Relaxed structures from a DFT study of one HCl molecule in organosilicate glass (SiCOH) with two methyl groups to three Si (modelled as Si27C18O45H54)

They can include metastable forms, forms that only their symmetry keeps from distorting, and reference structures, such as a clean host or a free molecule. Many lattices were held, and may come from another functional. Learned potentials proposed many of the starting structures, and made any amorphous part.

A cell of the film with one added HCl (18 C, 1 Cl, 55 H, 45 O and 27 Si atoms), relaxed in r2SCAN+rVV10:
146
Lattice="12.1381 -0.1756 0.0355 -0.1779 12.2876 0.3125 0.0369 0.3095 12.2571" pbc="T T T"
O 11.957 0.702 0.063
H 10.896 4.957 0.378
H 3.827 9.621 0.537
C 4.333 10.592 0.463
H 9.234 3.164 0.717
O 1.888 11.951 0.722
C 9.769 2.225 0.868
Si 10.677 9.305 0.947
H 5.343 10.488 0.867
O 4.213 1.056 0.969
H 9.032 1.432 1.032
Si 5.627 1.76 1.284
O 7.077 4.632 1.301
C 11.412 5.082 1.334
O 4.459 6.627 1.314
H 8.312 8.875 1.337
O 11.76 10.493 1.262
H 8.651 10.612 1.348
H -0.025 4.424 1.399
Si 0.153 6.86 1.406
Si 3.359 11.858 1.373
O 11.222 7.9 1.531
O 6.706 0.626 1.724
C 9.03 9.635 1.663
H 10.357 2.324 1.786
H 10.667 5.002 2.133
O 5.509 2.874 2.464
Si 6.478 4.166 2.762
O 1.04 6.842 2.758
H 9.044 9.623 2.756
Si 4.813 6.705 2.888
O 3.233 11.509 2.957
O 5.782 7.982 3.144
O 6.473 10.511 3.068
O 5.566 5.363 3.365
O 2.18 9.143 3.381
Si 6.891 12.055 3.355
H 11.5 11.974 3.521
H 8.442 2.93 3.584
O 8.478 12.169 3.623
O 3.466 6.858 3.76
Si 2.017 7.58 3.792
H 1.039 1.198 3.881
C 7.849 3.792 3.908
H 8.511 4.661 3.984
Si 5.895 9.331 4.02
H 11.066 10.342 4.004
H 0.837 2.95 4.109
Si 3.008 10.36 4.063
H 2.442 2.217 4.215
H 10.712 6.268 4.248
O 6.245 0.301 4.32
C 11.119 11.378 4.354
C 1.382 2.062 4.452
O 4.439 9.775 4.572
H 7.466 3.579 4.908
H 10.533 7.903 4.9
Si 9.473 11.953 4.908
C 10.698 6.855 5.172
H 11.848 11.404 5.17
O 1.399 7.486 5.272
O 6.886 9.113 5.276
O 2.231 10.935 5.348
O 9.689 1.097 5.37
H 9.843 6.525 5.772
Si 5.899 0.233 5.915
H 10.077 4.131 5.911
O 8.832 10.808 5.876
O 4.304 0.127 6.078
Si 0.132 6.851 6.077
Si 1.194 1.87 6.276
H 7.499 1.991 6.378
O 0.462 5.28 6.373
H 5.83 2.59 6.473
Si 7.519 10.054 6.462
C 6.494 1.756 6.722
Si 10.192 1.825 6.744
Si 2.742 11.644 6.739
O 1.839 0.487 6.834
O 11.797 1.669 6.832
C 9.742 3.605 6.807
H 3.686 5.523 6.82
H 8.669 3.772 6.939
O 6.414 11.182 6.867
O 1.941 3.143 6.97
Si 1.503 4.626 7.459
O 0.037 7.662 7.476
C 2.974 5.723 7.627
H 2.685 6.776 7.576
H 8.707 8.25 7.554
H 10.265 4.05 7.662
H 6.525 1.644 7.807
H 3.715 9.667 7.787
C 7.96 8.982 7.88
O 9.482 1.058 7.984
C 2.962 10.409 8.074
H 7.08 8.436 8.232
H 2.024 9.89 8.283
H 3.496 5.574 8.574
H 8.383 9.552 8.712
O 0.653 4.463 8.849
Cl 5.384 3.706 8.988
H 3.289 10.893 9.001
Si 12.047 7.722 9.101
O 11.893 9.334 9.298
Si 9.447 0.347 9.431
H 9.669 7.154 9.407
H 7.026 11.644 9.433
H 10.712 5.735 9.63
O 10.198 11.298 9.644
H 3.027 2.721 9.732
C 10.62 6.809 9.822
O 1.303 7.435 9.771
H 1.668 1.611 9.885
H 5.043 4.427 10.014
H 7.725 5.281 10.029
H 7.146 0.815 10.132
C 7.545 12.197 10.222
C 2.14 2.495 10.331
H 8.348 3.679 10.428
Si 0.976 3.913 10.35
H 6.389 7.819 10.4
Si 11.293 10.37 10.368
O 10.065 1.352 10.543
C 8.031 4.635 10.857
H 10.573 6.968 10.905
O 0.332 11.461 10.995
O 11.699 3.336 11.09
Si 1.88 6.768 11.12
H 7.548 11.58 11.128
O 1.607 5.176 11.176
O 3.473 7.048 11.155
H 2.469 2.24 11.343
H 8.898 5.095 11.338
C 6.169 7.951 11.464
H 5.907 8.999 11.629
O 10.585 9.532 11.574
Si 10.905 2.066 11.728
O 5.323 5.259 11.661
H 4.44 11.16 11.658
Si 4.837 6.8 11.988
H 7.09 7.741 12.021
Si 6.673 4.403 12.074
O 6.226 2.835 12.22
O 1.172 7.462 12.399
Si 0.412 12.047 12.517

A cell of the film with one added HCl (18 C, 1 Cl, 55 H, 45 O and 27 Si atoms), relaxed in r2SCAN+rVV10:
146
Lattice="12.1381 -0.1756 0.0355 -0.1779 12.2876 0.3125 0.0369 0.3095 12.2571" pbc="T T T"
H 10.646 5.188 0.335
Si 0.274 11.76 0.318
H 9.124 3.073 0.68
C 4.079 10.466 0.723
C 9.739 2.184 0.84
Si 10.366 9.448 0.751
H 7.963 8.96 0.856
H 8.257 10.708 0.931
H 9.075 1.335 1.034
H 3.613 9.5 0.952
H 5.136 10.412 1.001
O 4.014 1 1.071
O 7.014 4.459 1.119
O 5.173 7.075 1.06
O 1.656 11.864 1.106
O 11.335 10.693 1.177
Si 5.405 1.76 1.309
C 11.146 5.323 1.298
C 8.631 9.732 1.255
H 11.837 4.486 1.426
Si 12.011 6.936 1.405
O 10.898 8.112 1.5
Si 3.185 11.805 1.61
H 10.326 2.354 1.749
O 6.547 0.692 1.757
H 10.381 5.266 2.08
H 8.554 9.694 2.345
O 5.331 2.938 2.421
Si 6.382 4.19 2.617
Si 4.98 6.915 2.65
O 0.81 7.106 2.692
O 5.517 5.467 3.115
O 3.428 7.056 3.062
H 11.72 -0.06 3.173
O 3.202 11.596 3.226
O 8.591 0.013 3.257
O 6.366 10.641 3.269
O 5.876 8.054 3.362
Si 6.806 12.196 3.422
O 2.053 9.274 3.496
H 8.278 2.925 3.554
Si 2.023 7.655 3.587
H 11.047 10.553 3.711
C 7.722 3.833 3.81
H 8.428 4.671 3.84
H 1.37 1.027 4.118
Si 5.858 9.42 4.21
C 11.111 11.527 4.205
H 1.04 2.762 4.287
Si 2.943 10.389 4.264
O 6.253 0.544 4.402
H 10.939 6.065 4.437
H 2.674 2.135 4.542
C 1.611 1.92 4.696
O 4.353 9.721 4.712
H 7.313 3.706 4.815
H 10.899 7.788 4.84
Si 9.47 12.068 4.804
O 1.771 7.22 5.118
H 11.799 11.424 5.051
O 9.713 1.19 5.306
C 11.03 6.783 5.257
O 6.816 9.274 5.496
O 2.214 10.907 5.598
O 8.873 10.902 5.769
H 10.402 4.122 5.919
Si 5.913 0.452 6.002
H 10.212 6.601 5.962
Si 0.517 6.816 6.079
O 4.336 0.154 6.165
Si 1.268 1.742 6.499
H 7.366 2.332 6.53
H 5.656 2.826 6.482
Si 7.59 10.275 6.538
O 0.786 5.286 6.56
Si 10.24 1.818 6.717
C 6.35 2.041 6.802
C 9.93 3.628 6.772
H 8.866 3.88 6.772
O 11.822 1.521 6.876
O 6.572 11.483 6.947
Si 2.838 11.611 6.948
H 3.893 5.377 6.966
O 1.91 0.391 7.144
O 1.955 3.007 7.254
O 0.535 7.815 7.362
H 8.522 8.328 7.588
H 10.381 4.04 7.682
Si 1.706 4.543 7.686
H 4.083 9.732 7.85
O 9.428 1.073 7.916
H 6.296 1.958 7.89
C 3.328 5.391 7.905
C 8.142 9.281 7.971
H 3.19 6.435 8.204
C 3.252 10.35 8.211
H 2.399 9.697 8.402
H 8.947 9.774 8.522
H 3.934 4.892 8.671
H 7.326 9.067 8.664
H 9.881 7.189 8.835
Si 0.125 7.996 8.917
O 0.81 4.55 9.046
O -0.075 9.592 9.178
H 3.547 10.803 9.162
H 10.9 5.804 9.29
Si 9.591 0.375 9.367
C 10.749 6.879 9.425
H 7.16 11.685 9.423
O 10.576 11.53 9.537
H 7.112 4.296 9.596
H 5.681 7.638 9.594
Cl 4.774 0.856 9.835
O 1.409 7.513 9.795
H 2.046 1.916 10.19
Si 11.468 10.433 10.303
C 7.84 11.896 10.252
O 10.057 1.505 10.439
H 3.217 3.21 10.454
H 10.509 7.07 10.477
H 7.493 0.266 10.638
H 8.33 3.503 10.603
Si 0.976 4.093 10.598
C 7.636 4.348 10.557
H 8.225 5.272 10.564
C 5.909 7.918 10.628
H 5.196 1.685 10.745
H 5.703 8.989 10.742
C 2.256 2.805 10.79
H 6.98 7.76 10.795
H 8.047 10.953 10.769
O 0.505 11.361 11.116
O 11.641 3.473 11.16
Si 1.756 6.977 11.273
O 1.415 5.412 11.445
O 10.54 9.613 11.376
O 3.32 7.225 11.525
O 5.171 5.332 11.616
Si 10.887 2.132 11.681
H 2.375 2.5 11.833
Si 4.881 6.938 11.792
Si 6.418 4.326 11.93
H 4.046 10.926 11.899
O 12.044 1.093 12.144
O 5.849 2.782 12.139
O 0.865 7.787 12.354

A cell of the film (18 C, 54 H, 45 O and 27 Si atoms), relaxed in r2SCAN+rVV10:
144
Lattice="12.1381 -0.1756 0.0355 -0.1779 12.2876 0.3125 0.0369 0.3095 12.2571" pbc="T T T"
H 10.82 5.125 0.301
C 4.44 10.599 0.533
H 9.275 3.134 0.631
H 3.986 9.601 0.583
O 1.929 11.817 0.646
C 9.841 2.218 0.817
O 4.129 1.041 1.048
H 9.127 1.405 0.99
Si 10.655 9.32 0.984
H 5.443 10.544 0.962
O 7.112 4.547 1.095
O 4.658 6.82 1.215
Si 5.525 1.804 1.274
H 12.002 4.312 1.325
C 11.337 5.177 1.263
H 8.275 8.91 1.337
O 11.722 10.53 1.253
H 8.622 10.647 1.331
Si 0.133 6.915 1.434
Si 3.356 11.808 1.395
H 10.403 2.362 1.746
O 11.225 7.966 1.663
C 8.991 9.671 1.664
O 6.652 0.745 1.784
H 10.582 5.091 2.052
O 5.424 2.998 2.376
Si 6.534 4.195 2.599
O 1.056 6.768 2.761
Si 4.955 6.809 2.795
H 8.987 9.675 2.757
O 3.149 11.471 2.971
O 5.772 5.486 3.214
O 5.848 8.11 3.173
O 6.422 10.676 3.22
O 8.648 0.015 3.323
H 8.464 2.852 3.322
O 2.17 9.077 3.351
Si 6.868 12.221 3.439
H 11.474 11.864 3.514
O 3.565 6.834 3.613
C 7.887 3.69 3.724
Si 2.098 7.502 3.741
H 8.573 4.527 3.898
H 0.608 1.415 3.95
Si 5.87 9.429 4.097
Si 2.939 10.311 4.065
H 10.929 10.292 4.077
H 2.258 2.016 4.161
H 0.893 3.137 4.275
O 6.305 0.546 4.428
H 10.888 5.965 4.358
C 11.056 11.338 4.376
C 1.224 2.118 4.513
O 4.375 9.774 4.607
H 7.484 3.379 4.693
H 10.793 7.695 4.704
Si 9.452 12.034 4.922
C 10.902 6.706 5.162
H 11.794 11.351 5.184
O 1.6 7.36 5.263
O 2.125 10.853 5.343
O 9.765 1.172 5.379
O 6.818 9.214 5.386
H 10.029 6.533 5.801
O 4.193 0.133 5.934
O 8.738 10.952 5.906
Si 5.788 0.365 5.971
H 10.13 4.164 6.007
Si 0.325 6.787 6.099
Si 1.151 1.857 6.336
H 5.712 2.753 6.497
O 0.669 5.245 6.495
Si 7.447 10.202 6.536
Si 2.674 11.613 6.691
O 1.737 0.416 6.803
Si 10.184 1.859 6.796
H 8.61 3.782 6.836
H 3.796 5.534 6.76
C 9.692 3.629 6.853
O 6.33 11.329 6.924
O 11.786 1.75 6.979
C 6.146 1.864 6.968
O 2.034 3.032 7.044
H 7.218 2.015 7.111
O 0.203 7.699 7.433
Si 1.701 4.538 7.549
H 8.747 8.504 7.642
C 3.268 5.492 7.719
H 3.715 9.666 7.735
H 10.093 4.076 7.77
O 9.44 1.029 7.98
H 5.688 1.76 7.959
H 3.071 6.52 8.043
C 7.928 9.159 7.959
C 2.996 10.428 8.052
H 7.09 8.53 8.268
H 2.073 9.927 8.356
H 3.934 5.028 8.456
H 8.277 9.737 8.819
H 3.402 10.941 8.93
O 0.878 4.449 8.952
H 9.733 6.889 8.999
Si 12.05 7.718 9.044
O 11.775 9.312 9.258
Si 9.454 0.389 9.465
H 7.211 4.206 9.589
H 10.849 5.646 9.595
C 10.616 6.715 9.623
H 6.982 11.807 9.584
O 10.112 11.278 9.725
O 1.27 7.495 9.811
H 2.117 1.776 10.021
H 6.333 7.716 10.119
H 7.205 1.015 10.225
H 3.367 3.023 10.175
C 7.551 12.361 10.339
H 8.155 5.437 10.439
Si 11.233 10.325 10.381
O 10.195 1.415 10.476
Si 1.142 3.98 10.486
C 7.722 4.436 10.531
C 2.417 2.664 10.588
H 8.542 3.72 10.646
H 10.351 6.99 10.649
O 0.301 11.406 10.967
O 11.842 3.352 11.133
Si 1.87 6.894 11.18
O 3.452 7.21 11.177
C 6.198 7.934 11.182
O 1.625 5.303 11.307
H 5.966 8.998 11.283
H 7.543 11.778 11.268
H 2.603 2.367 11.623
O 5.223 5.295 11.609
O 10.588 9.464 11.61
Si 11.016 2.077 11.706
H 7.155 7.747 11.683
H 4.562 11.179 11.731
Si 6.52 4.35 11.916
Si 4.87 6.87 11.878
O 6.034 2.797 12.131
O 12.1 1.011 12.28
O 1.141 7.606 12.437
Si 0.433 12.007 12.479

A cell of the film (18 C, 54 H, 45 O and 27 Si atoms), relaxed in r2SCAN+rVV10:
144
Lattice="12.1381 -0.1756 0.0355 -0.1779 12.2876 0.3125 0.0369 0.3095 12.2571" pbc="T T T"
H 10.813 5.145 0.297
C 4.458 10.588 0.519
H 3.998 9.593 0.566
O 1.953 11.82 0.615
H 9.285 3.127 0.665
C 9.863 2.218 0.851
O 4.159 1.033 1.024
H 9.159 1.401 1.045
Si 10.673 9.333 0.981
H 5.458 10.527 0.957
O 7.127 4.549 1.097
O 4.662 6.817 1.209
O 11.745 10.541 1.245
Si 5.551 1.798 1.264
H 11.991 4.323 1.319
C 11.331 5.192 1.259
H 8.294 8.929 1.33
H 8.642 10.665 1.321
Si 0.138 6.922 1.433
Si 3.375 11.805 1.372
O 11.239 7.982 1.667
C 9.01 9.691 1.657
O 6.675 0.74 1.783
H 10.441 2.377 1.767
H 10.576 5.109 2.048
O 5.439 2.992 2.365
Si 6.542 4.193 2.597
O 1.06 6.765 2.76
Si 4.959 6.807 2.789
H 9.003 9.696 2.75
O 3.157 11.471 2.947
O 5.772 5.481 3.209
O 5.854 8.107 3.166
O 6.437 10.673 3.22
O 8.659 0.013 3.342
H 8.469 2.853 3.332
O 2.174 9.078 3.335
Si 6.881 12.218 3.442
H 11.475 11.845 3.522
O 3.57 6.837 3.608
C 7.89 3.691 3.73
Si 2.103 7.505 3.735
H 8.573 4.528 3.908
H 0.522 1.445 3.978
Si 2.943 10.315 4.045
H 2.178 2.043 4.148
Si 5.874 9.427 4.092
H 10.93 10.277 4.094
H 0.817 3.16 4.32
O 6.308 0.545 4.423
H 10.896 5.968 4.356
C 11.061 11.324 4.388
C 1.156 2.139 4.532
O 4.377 9.777 4.591
H 7.482 3.38 4.697
H 10.792 7.697 4.705
Si 9.459 12.02 4.941
C 10.908 6.708 5.162
H 11.804 11.337 5.192
O 1.606 7.372 5.258
O 2.128 10.864 5.318
O 9.774 1.151 5.411
O 6.811 9.208 5.387
H 10.038 6.529 5.802
O 4.194 0.138 5.926
O 8.741 10.933 5.917
Si 5.79 0.367 5.965
H 10.149 4.145 5.999
Si 0.334 6.794 6.094
Si 1.132 1.855 6.353
H 5.713 2.753 6.493
O 0.681 5.252 6.487
Si 7.44 10.194 6.539
Si 2.675 11.614 6.672
O 1.736 0.413 6.79
Si 10.18 1.852 6.825
C 9.7 3.626 6.85
H 8.619 3.787 6.821
H 3.803 5.523 6.772
O 6.33 11.33 6.919
O 11.78 1.732 7.032
C 6.147 1.865 6.964
H 7.219 2.017 7.108
O 2.024 3.029 7.052
O 0.213 7.704 7.429
Si 1.698 4.539 7.55
H 8.676 8.448 7.644
C 3.271 5.483 7.729
H 3.723 9.664 7.701
H 10.096 4.085 7.763
O 9.419 1.047 8.015
H 5.688 1.759 7.954
C 7.9 9.149 7.967
C 2.995 10.417 8.023
H 3.079 6.511 8.054
H 7.037 8.569 8.302
H 2.075 9.905 8.314
H 3.932 5.014 8.467
H 8.295 9.721 8.81
O 0.863 4.46 8.946
H 3.391 10.922 8.911
H 9.735 6.909 8.992
Si -0.082 7.901 9.004
O 11.787 9.321 9.252
Si 9.437 0.376 9.487
H 7.243 4.216 9.59
H 10.843 5.659 9.587
C 10.616 6.729 9.616
H 6.974 11.773 9.589
O 10.106 11.273 9.719
O 1.272 7.498 9.81
H 2.102 1.781 10.011
H 6.349 7.67 10.114
H 7.179 0.974 10.241
H 3.346 3.035 10.166
H 8.165 5.46 10.444
Si 11.239 10.332 10.374
C 7.535 12.326 10.35
O 10.169 1.383 10.524
Si 1.118 3.982 10.479
C 7.746 4.453 10.534
C 2.398 2.67 10.58
H 10.351 7.004 10.643
H 8.575 3.748 10.653
O 0.301 11.426 10.953
O 11.815 3.347 11.114
Si 1.865 6.888 11.179
O 3.451 7.182 11.172
C 6.196 7.919 11.169
H 5.95 8.982 11.236
O 1.594 5.301 11.31
H 7.529 11.738 11.275
H 2.587 2.372 11.614
O 5.234 5.281 11.613
O 10.606 9.47 11.608
Si 11.014 2.072 11.722
H 7.147 7.757 11.689
H 4.592 11.166 11.718
Si 6.542 4.35 11.916
Si 4.872 6.856 11.874
O 6.072 2.792 12.125
O 12.123 1.025 12.282
O 1.148 7.611 12.437
Si 0.45 12.019 12.466

A cell of the film with one added HCl (18 C, 1 Cl, 55 H, 45 O and 27 Si atoms), relaxed in r2SCAN+rVV10:
146
Lattice="12.2926 -0.1886 -0.4651 -0.1906 12.2777 -0.1508 -0.4662 -0.141 12.1896" pbc="T T T"
O 11.097 10.449 -0.25
C 3.043 7.057 -0.194
O 5.128 8.947 -0.177
O 10.504 2.571 -0.02
H 8.989 5.229 0.01
Si 2.167 11.371 -0.007
Si 5.033 0.526 0.051
H 3.731 6.312 0.22
H 2.042 6.834 0.187
O 0.824 2.399 0.309
H 10.723 5.287 0.319
Si 3.59 8.738 0.292
H 8.742 12.097 0.334
O 3.577 0.064 0.589
O 5.476 3.654 0.603
O 7.983 2.73 0.747
C 9.748 5.574 0.72
Si 11.809 2.051 0.803
Si 9.611 7.381 0.917
O 7.117 10.228 0.97
Si 11.848 11.201 0.962
O 11.615 0.473 1.143
O 1.156 11.244 1.24
O 5.898 1.157 1.276
Si 6.51 2.674 1.401
O 8.102 7.804 1.387
H 9.591 5.034 1.656
O 3.455 8.989 1.882
O 10.646 7.989 2.045
Si 7.638 9.192 2.099
C 12.032 3 2.361
O 11.46 10.514 2.37
H -0.133 4.259 2.635
O 8.949 9.819 2.83
H 7.409 0.073 2.944
O 6.605 3.112 2.94
H 1.889 6.443 2.857
H 0.741 7.794 2.877
H 11.164 2.88 3.019
Si 10.506 9.341 2.966
H 2.54 0.528 3.058
H 3.568 3.433 3.063
O 6.473 8.95 3.168
H 0.622 2.832 3.368
C 1.617 7.37 3.376
Si 3.057 8.512 3.384
H 4.181 5.036 3.515
H 9.051 4.535 3.8
C 4.052 4.006 3.863
C 7.629 0.144 4.013
O 4.325 7.691 4
C 2.306 0.387 4.116
H 1.24 0.154 4.208
H 8.284 1.009 4.17
H 7.993 11.527 4.153
Si 5.682 3.271 4.291
O 2.75 9.845 4.26
O 6.724 6.627 4.359
H 1.328 7.094 4.396
Si 5.878 8.014 4.358
O 4.736 11.573 4.385
H 9.723 6.029 4.474
H 2.499 1.327 4.647
H 3.378 4.021 4.725
C 9.135 5.137 4.711
C 10.97 9.059 4.719
Si 3.153 11.352 4.725
Si 6.109 0.306 5.022
O 5.497 1.816 4.979
H 10.374 8.265 5.18
O 6.532 4.191 5.324
Si 7.445 5.536 5.327
H -0.264 8.986 5.27
H 10.803 9.979 5.291
H 9.692 4.547 5.448
H 5.338 9.762 5.945
C 5.962 8.867 5.973
H 6.979 9.172 6.228
O 2.959 11.442 6.336
O 6.497 -0.035 6.564
H 8.389 2.269 6.614
H 4.548 5.319 6.706
O 7.478 6.129 6.831
H 5.601 8.221 6.779
Cl 0.549 3.35 7.157
H 11.877 0.349 7.304
H 3.634 3.929 7.314
H 9.378 1.23 7.649
C 8.839 2.182 7.609
C 4.122 4.865 7.605
H 9.574 2.986 7.717
H 3.226 8.686 7.749
H 11.753 10.972 7.783
Si 3.163 11.122 7.906
H 3.347 5.536 7.992
H 1.566 9.253 7.97
Si 6.197 11.833 7.963
C 11.94 -0.248 8.219
H 0.858 2.845 8.316
C 2.603 9.41 8.287
O 7.292 10.682 8.285
O 4.725 11.284 8.314
H 9.983 5.86 8.356
Si 7.61 6.471 8.412
O 6.439 3.396 8.458
O 7.632 8.085 8.559
H 11.033 -0.077 8.809
O 2.511 -0.037 8.889
Si 7.514 2.265 8.888
Si 5.399 4.562 8.89
O 6.736 0.843 9.026
C 9.165 5.743 9.076
O 6.278 5.91 9.175
H 9.047 4.677 9.287
H 11.408 7.745 9.252
Si 7.702 9.505 9.306
H 2.669 9.195 9.357
Si 1.148 0.355 9.661
O 9.224 9.774 9.793
H 11.408 3.992 9.928
H 0.603 5.008 9.891
O 1.188 1.969 9.978
H 9.46 6.225 10.011
C 11.722 8.459 10.02
H 0.014 9.437 10.006
O 4.645 4.11 10.257
O 8.123 2.643 10.358
O 6.707 9.495 10.571
C 0.118 4.48 10.718
H 2.567 6.788 10.908
Si 10.25 9.139 10.883
O 0.894 11.843 10.928
H 9.213 -0.234 11.073
O 4.394 1.576 11.14
H 7.461 -0.117 11.223
H 0.096 8.127 11.178
Si 1.078 3.007 11.255
Si 4.153 3.169 11.45
H -0.001 5.19 11.542
O 5.112 11.378 11.459
C 8.404 0.159 11.695
O 2.579 3.42 11.723
O 9.469 7.955 11.68
Si 8.517 1.978 11.796
O 2.244 9.769 11.755
Si 5.785 9.94 11.798

A cell of the film with one added HCl (18 C, 1 Cl, 55 H, 45 O and 27 Si atoms), relaxed in r2SCAN+rVV10:
146
Lattice="12.2926 -0.1886 -0.4651 -0.1906 12.2777 -0.1508 -0.4662 -0.141 12.1896" pbc="T T T"
C 3.035 7.043 -0.162
O 5.121 8.937 -0.151
O 11.044 10.491 -0.215
O 10.458 2.62 -0.008
Si 2.14 11.353 0.031
Si 5.003 0.52 0.081
H 9.1 5.22 0.105
O 0.782 2.475 0.244
H 3.724 6.294 0.246
H 2.037 6.818 0.225
H 10.845 5.368 0.302
Si 3.586 8.722 0.329
H 8.906 -0.14 0.518
O 3.548 0.053 0.624
O 5.417 3.652 0.622
Si 11.802 2.132 0.771
O 7.938 2.766 0.772
C 9.883 5.613 0.762
Si 9.664 7.413 0.936
O 7.147 10.184 0.964
Si 11.815 11.267 0.965
O 11.634 0.55 1.133
O 5.865 1.165 1.3
O 1.117 11.229 1.279
Si 6.463 2.689 1.422
O 8.15 7.773 1.437
H 9.812 5.081 1.712
O 3.461 8.96 1.921
O 10.703 8.095 2.022
Si 7.635 9.159 2.119
C 12.083 3.115 2.298
O 11.354 10.67 2.409
H 0.019 4.346 2.517
H 7.251 -0.024 2.888
H 1.894 6.42 2.89
H 0.734 7.762 2.886
O 8.914 9.795 2.902
O 6.549 3.132 2.96
H 11.208 3.102 2.954
Si 10.495 9.399 2.991
H 2.609 0.518 3.063
H 3.517 3.455 3.088
O 6.434 8.905 3.142
H 0.636 2.895 3.328
C 1.606 7.348 3.399
Si 3.035 8.503 3.42
H 4.144 5.049 3.552
H 8.946 4.531 3.725
H 11.166 -0.099 3.76
C 7.54 0.139 3.929
C 4.004 4.017 3.893
H 8.162 1.038 3.975
C 2.338 0.402 4.116
O 4.297 7.705 4.076
H 7.967 11.577 4.102
H 1.263 0.218 4.185
Si 5.632 3.27 4.315
O 2.693 9.845 4.27
O 6.689 6.606 4.377
H 1.304 7.077 4.417
Si 5.867 8.006 4.375
H 9.689 5.969 4.451
O 4.71 11.534 4.453
H 2.555 1.341 4.637
C 9.078 5.085 4.661
C 11.031 9.107 4.719
Cl 10.959 0.707 4.755
H 3.328 4.035 4.753
Si 3.118 11.339 4.76
Si 6.08 0.302 5.017
O 5.44 1.803 4.977
H 10.534 8.236 5.157
H -0.178 9.142 5.231
Si 7.418 5.511 5.334
H 10.787 9.98 5.334
O 6.482 4.18 5.358
H 9.633 4.441 5.351
H 5.411 9.789 5.945
C 6.021 8.884 5.969
H 7.051 9.177 6.186
O 2.886 11.415 6.366
O 6.541 -0.008 6.546
H 8.478 2.103 6.658
H 4.482 5.275 6.711
O 7.513 6.118 6.831
H 5.676 8.259 6.797
H 11.883 0.293 7.333
H 3.572 3.908 7.381
C 4.082 4.844 7.633
C 8.889 2.206 7.668
H 9.502 3.113 7.693
H 3.288 8.645 7.673
H 9.544 1.349 7.85
Si 3.174 11.076 7.922
Si 6.218 11.846 7.94
H 3.336 5.538 8.039
H 1.645 9.154 8.088
C 11.768 11.956 8.082
H -0.49 11.097 8.227
C 2.706 9.334 8.296
O 7.298 10.684 8.27
O 4.742 11.298 8.268
O 6.443 3.396 8.421
H 9.983 5.872 8.417
Si 7.607 6.472 8.413
O 7.63 8.087 8.563
H 11.042 -0.196 8.821
Si 7.516 2.279 8.895
Si 5.398 4.548 8.882
O 2.523 -0.14 8.965
O 6.754 0.847 9.017
C 9.15 5.757 9.119
O 6.261 5.91 9.149
H 9.038 4.694 9.345
H 11.408 7.783 9.301
H 2.892 9.091 9.347
Si 7.687 9.512 9.303
Si 1.148 0.306 9.689
H 0.62 4.897 9.656
H 11.414 3.966 9.784
O 9.201 9.797 9.808
O 1.215 1.904 9.979
H 0.003 9.486 10.034
H 9.42 6.257 10.052
C 11.716 8.512 10.058
O 4.688 4.081 10.265
O 8.068 2.675 10.383
C 0.134 4.459 10.534
O 6.672 9.506 10.554
H 2.552 6.776 10.94
Si 10.23 9.181 10.902
O 0.856 11.812 10.972
H 9.173 -0.196 11.098
O 4.364 1.562 11.161
Si 1.071 3.008 11.165
H 0.091 8.195 11.226
H 7.422 -0.088 11.264
H 0.044 5.243 11.292
Si 4.132 3.162 11.446
O 5.094 11.369 11.507
C 8.368 0.196 11.727
O 2.559 3.447 11.665
O 9.455 7.984 11.686
Si 8.473 2.016 11.82
O 2.229 9.753 11.808
Si 5.777 9.929 11.811
